Relaxed structures from a DFT study of CH3N adsorbed on Si-terminated CoSi2(111)

They can include metastable forms and reference structures, such as a clean host or a free molecule. Learned potentials proposed many of the starting structures, and made any amorphous part.

A slab (CCo36H3NSi72), relaxed in rev-vdW-DF2 with the first 54 atoms held:
113
Lattice="11.3475 0 0 -5.6737 9.8272 0 0 0 27.5" pbc="T T F"
Si 0 2.184 6
Si 3.783 2.184 6
Si 7.565 2.184 6
Si -1.891 5.46 6
Si 1.891 5.46 6
Si 5.674 5.46 6
Si -3.782 8.735 6
Si 0 8.735 6
Si 3.783 8.735 6
Co 1.891 1.092 6.772
Co 5.674 1.092 6.772
Co 9.456 1.092 6.772
Co 0 4.368 6.772
Co 3.783 4.368 6.772
Co 7.565 4.368 6.772
Co -1.891 7.643 6.772
Co 1.891 7.643 6.772
Co 5.674 7.643 6.772
Si 0 0 7.544
Si 3.783 0 7.544
Si 7.565 0 7.544
Si -1.891 3.276 7.544
Si 1.891 3.276 7.544
Si 5.674 3.276 7.544
Si -3.783 6.552 7.544
Si 0 6.552 7.544
Si 3.783 6.552 7.544
Si 1.891 1.092 9.088
Si 5.674 1.092 9.088
Si 9.456 1.092 9.088
Si 0 4.368 9.088
Si 3.783 4.368 9.088
Si 7.565 4.368 9.088
Si -1.891 7.643 9.088
Si 1.891 7.643 9.088
Si 5.674 7.643 9.088
Co 0 0 9.861
Co 3.783 0 9.861
Co 7.565 0 9.861
Co -1.891 3.276 9.861
Co 1.891 3.276 9.861
Co 5.674 3.276 9.861
Co -3.783 6.552 9.861
Co 0 6.552 9.861
Co 3.783 6.552 9.861
Si 0 2.184 10.633
Si 3.783 2.184 10.633
Si 7.565 2.184 10.633
Si -1.891 5.46 10.633
Si 1.891 5.46 10.633
Si 5.674 5.46 10.633
Si -3.782 8.735 10.633
Si 0 8.735 10.633
Si 3.783 8.735 10.633
Si 3.817 0.005 12.195
Si -1.866 3.267 12.189
Si 1.918 3.265 12.179
Si 5.696 3.266 12.192
Si -3.762 6.534 12.194
Si 0.044 6.538 12.196
Si 3.809 6.531 12.192
Si -5.644 9.809 12.188
Si 1.919 9.813 12.188
Co 0.025 2.17 12.928
Co 7.586 2.172 12.928
Co -1.862 5.454 12.933
Co -3.75 8.725 12.931
Co 0.032 8.729 12.942
Co 3.805 8.719 12.93
Co 3.802 2.198 12.96
Co 1.931 5.433 12.963
Co 5.688 5.441 12.951
Si 1.906 1.086 13.7
Si 5.688 1.089 13.713
Si 9.468 1.078 13.69
Si 0.02 4.351 13.7
Si 7.585 4.358 13.705
Si -1.865 7.639 13.707
Si 1.913 7.628 13.715
Si 5.694 7.635 13.704
Si 3.812 4.366 13.797
Si -0.032 2.147 15.219
Si 7.587 2.176 15.235
Si -1.865 5.454 15.241
Si -3.757 8.73 15.239
Si 3.803 8.73 15.237
Si 3.778 2.195 15.257
Si 1.915 5.417 15.264
Si 5.676 5.446 15.275
Si 0.032 8.733 15.263
Co 1.89 1.098 16.002
Co 5.665 1.106 16.018
Co 9.448 1.071 15.997
Co 0.018 4.336 16.002
Co 7.596 4.375 16.005
Co -1.868 7.638 16.012
Co 1.916 7.603 16.02
Co 5.712 7.642 16.006
Co 3.822 4.37 16.249
Si 5.787 3.256 16.691
Si 9.458 3.261 16.676
Si 0.004 6.536 16.677
Si -3.752 6.555 16.683
Si 3.833 6.641 16.698
Si -1.895 9.818 16.672
Si 1.886 9.81 16.7
Si 5.673 9.818 16.674
Si 1.771 3.194 16.82
N 2.961 3.871 17.827
C 3.372 3.892 19.199
H 4.243 3.222 19.355
H 3.692 4.907 19.495
H 2.56 3.566 19.868

A slab (CCo36H3NSi72), relaxed in rev-vdW-DF2 with the first 54 atoms held:
113
Lattice="11.3475 0 0 -5.6737 9.8272 0 0 0 27.5" pbc="T T F"
Si 0 2.184 6
Si 3.783 2.184 6
Si 7.565 2.184 6
Si -1.891 5.46 6
Si 1.891 5.46 6
Si 5.674 5.46 6
Si -3.782 8.735 6
Si 0 8.735 6
Si 3.783 8.735 6
Co 1.891 1.092 6.772
Co 5.674 1.092 6.772
Co 9.456 1.092 6.772
Co 0 4.368 6.772
Co 3.783 4.368 6.772
Co 7.565 4.368 6.772
Co -1.891 7.643 6.772
Co 1.891 7.643 6.772
Co 5.674 7.643 6.772
Si 0 0 7.544
Si 3.783 0 7.544
Si 7.565 0 7.544
Si -1.891 3.276 7.544
Si 1.891 3.276 7.544
Si 5.674 3.276 7.544
Si -3.783 6.552 7.544
Si 0 6.552 7.544
Si 3.783 6.552 7.544
Si 1.891 1.092 9.088
Si 5.674 1.092 9.088
Si 9.456 1.092 9.088
Si 0 4.368 9.088
Si 3.783 4.368 9.088
Si 7.565 4.368 9.088
Si -1.891 7.643 9.088
Si 1.891 7.643 9.088
Si 5.674 7.643 9.088
Co 0 0 9.861
Co 3.783 0 9.861
Co 7.565 0 9.861
Co -1.891 3.276 9.861
Co 1.891 3.276 9.861
Co 5.674 3.276 9.861
Co -3.783 6.552 9.861
Co 0 6.552 9.861
Co 3.783 6.552 9.861
Si 0 2.184 10.633
Si 3.783 2.184 10.633
Si 7.565 2.184 10.633
Si -1.891 5.46 10.633
Si 1.891 5.46 10.633
Si 5.674 5.46 10.633
Si -3.782 8.735 10.633
Si 0 8.735 10.633
Si 3.783 8.735 10.633
Si -1.852 3.258 12.19
Si 1.924 3.251 12.186
Si 5.705 3.258 12.195
Si 0.038 6.529 12.186
Si 3.821 6.536 12.186
Si -3.741 6.559 12.199
Si -5.644 9.81 12.194
Si -1.877 9.787 12.199
Si 1.926 9.803 12.19
Co 3.802 2.143 12.924
Co 0.035 2.167 12.942
Co 7.6 2.164 12.93
Co 1.926 5.439 12.927
Co -1.855 5.45 12.936
Co 5.719 5.464 12.924
Co 0.026 8.709 12.936
Co 3.815 8.713 12.942
Co -3.782 8.735 13
Si 5.694 1.069 13.698
Si 9.489 1.073 13.713
Si 3.827 4.342 13.672
Si 0.028 4.356 13.708
Si 7.595 4.361 13.698
Si -1.877 7.635 13.724
Si 1.915 7.625 13.708
Si 1.909 1.098 13.779
Si 5.677 7.625 13.779
Si 3.809 2.151 15.238
Si 7.621 2.152 15.235
Si 1.937 5.433 15.196
Si 5.716 5.453 15.238
Si 0.003 2.17 15.251
Si -1.846 5.452 15.254
Si 0.029 8.7 15.254
Si 3.797 8.74 15.251
Si -3.825 8.76 15.335
Co 5.698 1.048 15.997
Co 9.488 1.074 16.025
Co 3.923 4.287 15.952
Co 0.049 4.358 16.012
Co 7.615 4.369 15.997
Co 1.925 7.606 16.012
Co -1.904 7.651 16.024
Co 1.911 1.197 16.139
Co 5.593 7.574 16.139
Si 5.804 3.2 16.589
Si -1.862 3.279 16.695
Si -3.773 6.54 16.699
Si -0.001 6.552 16.688
Si -1.876 9.825 16.699
Si 1.903 9.8 16.695
Si -5.658 9.819 16.76
Si 1.948 3.523 16.933
Si 3.598 6.379 16.933
N 3.174 4.72 17.743
C 3.83 4.344 19.011
H 3.938 3.249 19.087
H 4.833 4.797 19.084
H 3.224 4.697 19.86

A slab (CCo36H3NSi72), relaxed in rev-vdW-DF2 with the first 54 atoms held:
113
Lattice="11.3475 0 0 -5.6737 9.8272 0 0 0 27.5" pbc="T T F"
Si 0 2.184 6
Si 3.783 2.184 6
Si 7.565 2.184 6
Si -1.891 5.46 6
Si 1.891 5.46 6
Si 5.674 5.46 6
Si -3.782 8.735 6
Si 0 8.735 6
Si 3.783 8.735 6
Co 1.891 1.092 6.772
Co 5.674 1.092 6.772
Co 9.456 1.092 6.772
Co 0 4.368 6.772
Co 3.783 4.368 6.772
Co 7.565 4.368 6.772
Co -1.891 7.643 6.772
Co 1.891 7.643 6.772
Co 5.674 7.643 6.772
Si 0 0 7.544
Si 3.783 0 7.544
Si 7.565 0 7.544
Si -1.891 3.276 7.544
Si 1.891 3.276 7.544
Si 5.674 3.276 7.544
Si -3.783 6.552 7.544
Si 0 6.552 7.544
Si 3.783 6.552 7.544
Si 1.891 1.092 9.088
Si 5.674 1.092 9.088
Si 9.456 1.092 9.088
Si 0 4.368 9.088
Si 3.783 4.368 9.088
Si 7.565 4.368 9.088
Si -1.891 7.643 9.088
Si 1.891 7.643 9.088
Si 5.674 7.643 9.088
Co 0 0 9.861
Co 3.783 0 9.861
Co 7.565 0 9.861
Co -1.891 3.276 9.861
Co 1.891 3.276 9.861
Co 5.674 3.276 9.861
Co -3.783 6.552 9.861
Co 0 6.552 9.861
Co 3.783 6.552 9.861
Si 0 2.184 10.633
Si 3.783 2.184 10.633
Si 7.565 2.184 10.633
Si -1.891 5.46 10.633
Si 1.891 5.46 10.633
Si 5.674 5.46 10.633
Si -3.782 8.735 10.633
Si 0 8.735 10.633
Si 3.783 8.735 10.633
Si -1.853 3.253 12.186
Si 1.93 3.26 12.186
Si 5.715 3.283 12.199
Si 0.035 6.526 12.19
Si 3.812 6.534 12.194
Si 7.579 6.511 12.199
Si -5.641 9.801 12.186
Si -1.86 9.809 12.195
Si 1.93 9.809 12.19
Co 0.035 2.163 12.927
Co 3.828 2.187 12.924
Co 7.601 2.174 12.936
Co -1.865 5.433 12.936
Co 1.924 5.437 12.942
Co -3.763 8.693 12.924
Co 0.035 8.715 12.93
Co 3.818 8.718 12.942
Co 5.675 5.459 13
Si 1.936 1.066 13.672
Si 5.704 1.085 13.698
Si 9.484 1.08 13.708
Si 0.024 4.349 13.708
Si 7.58 4.359 13.724
Si -1.871 7.62 13.698
Si 1.925 7.624 13.713
Si 3.786 4.349 13.779
Si 5.691 7.649 13.779
Si 0.046 2.157 15.195
Si 3.825 2.177 15.238
Si -3.755 8.701 15.238
Si 0.056 8.702 15.235
Si 7.611 2.176 15.254
Si -1.861 5.423 15.254
Si 1.906 5.463 15.251
Si 5.631 5.483 15.335
Si 3.787 8.72 15.251
Co 2.032 1.01 15.951
Co 5.724 1.092 15.997
Co 9.507 1.081 16.012
Co 0.035 4.328 16.012
Co 7.553 4.374 16.024
Co -1.867 7.599 15.997
Co 1.923 7.624 16.025
Co 3.702 4.297 16.139
Co 5.694 7.747 16.139
Si -1.761 9.752 16.588
Si 7.595 0.003 16.694
Si -1.891 3.275 16.688
Si 5.684 3.263 16.699
Si -3.767 6.548 16.699
Si 0.013 6.523 16.694
Si 3.799 6.542 16.76
Si 0.058 0.246 16.933
Si 1.707 3.101 16.934
N 1.285 1.44 17.744
C 1.943 1.059 19.009
H 2.946 1.512 19.081
H -3.622 9.791 19.08
H 1.338 1.408 19.861

A slab (CCo36H3NSi72), relaxed in rev-vdW-DF2 with the first 54 atoms held:
113
Lattice="11.3475 0 0 -5.6737 9.8272 0 0 0 27.5" pbc="T T F"
Si 0 2.184 6
Si 3.783 2.184 6
Si 7.565 2.184 6
Si -1.891 5.46 6
Si 1.891 5.46 6
Si 5.674 5.46 6
Si -3.782 8.735 6
Si 0 8.735 6
Si 3.783 8.735 6
Co 1.891 1.092 6.772
Co 5.674 1.092 6.772
Co 9.456 1.092 6.772
Co 0 4.368 6.772
Co 3.783 4.368 6.772
Co 7.565 4.368 6.772
Co -1.891 7.643 6.772
Co 1.891 7.643 6.772
Co 5.674 7.643 6.772
Si 0 0 7.544
Si 3.783 0 7.544
Si 7.565 0 7.544
Si -1.891 3.276 7.544
Si 1.891 3.276 7.544
Si 5.674 3.276 7.544
Si -3.783 6.552 7.544
Si 0 6.552 7.544
Si 3.783 6.552 7.544
Si 1.891 1.092 9.088
Si 5.674 1.092 9.088
Si 9.456 1.092 9.088
Si 0 4.368 9.088
Si 3.783 4.368 9.088
Si 7.565 4.368 9.088
Si -1.891 7.643 9.088
Si 1.891 7.643 9.088
Si 5.674 7.643 9.088
Co 0 0 9.861
Co 3.783 0 9.861
Co 7.565 0 9.861
Co -1.891 3.276 9.861
Co 1.891 3.276 9.861
Co 5.674 3.276 9.861
Co -3.783 6.552 9.861
Co 0 6.552 9.861
Co 3.783 6.552 9.861
Si 0 2.184 10.633
Si 3.783 2.184 10.633
Si 7.565 2.184 10.633
Si -1.891 5.46 10.633
Si 1.891 5.46 10.633
Si 5.674 5.46 10.633
Si -3.782 8.735 10.633
Si 0 8.735 10.633
Si 3.783 8.735 10.633
Si 7.599 0.004 12.195
Si -1.869 3.266 12.192
Si 1.917 3.267 12.189
Si 5.701 3.265 12.179
Si -3.756 6.531 12.192
Si 0.02 6.534 12.194
Si 3.826 6.538 12.195
Si -5.646 9.812 12.188
Si -1.862 9.809 12.188
Co 0.021 2.172 12.928
Co 3.808 2.17 12.928
Co 1.92 5.454 12.933
Co -3.76 8.719 12.93
Co 0.032 8.725 12.931
Co 3.814 8.729 12.942
Co 7.585 2.198 12.96
Co -1.877 5.441 12.951
Co 5.714 5.433 12.963
Si 1.903 1.078 13.69
Si 5.689 1.086 13.7
Si 9.471 1.088 13.713
Si 0.02 4.357 13.705
Si 3.803 4.351 13.7
Si -1.871 7.634 13.704
Si 1.917 7.638 13.707
Si 5.696 7.627 13.715
Si 7.595 4.366 13.797
Si 3.751 2.146 15.219
Si 0.022 2.175 15.235
Si 1.918 5.454 15.241
Si -3.762 8.73 15.237
Si 0.026 8.729 15.239
Si 7.561 2.194 15.257
Si -1.889 5.446 15.275
Si 5.698 5.417 15.264
Si 3.815 8.733 15.263
Co 1.883 1.07 15.997
Co 5.672 1.098 16.002
Co 9.448 1.106 16.018
Co 3.801 4.336 16.002
Co 0.031 4.375 16.005
Co -1.853 7.641 16.007
Co 1.914 7.638 16.012
Co 5.699 7.602 16.019
Co 7.606 4.369 16.249
Si -1.777 3.256 16.691
Si 1.893 3.261 16.676
Si 3.787 6.536 16.678
Si -3.732 6.641 16.698
Si 0.03 6.555 16.683
Si -1.892 9.818 16.674
Si 1.887 9.817 16.672
Si 5.669 9.809 16.699
Si 5.553 3.194 16.82
N 6.745 3.869 17.828
C 7.171 3.861 19.195
H 8.018 3.157 19.336
H 7.531 4.86 19.497
H 6.355 3.558 19.87
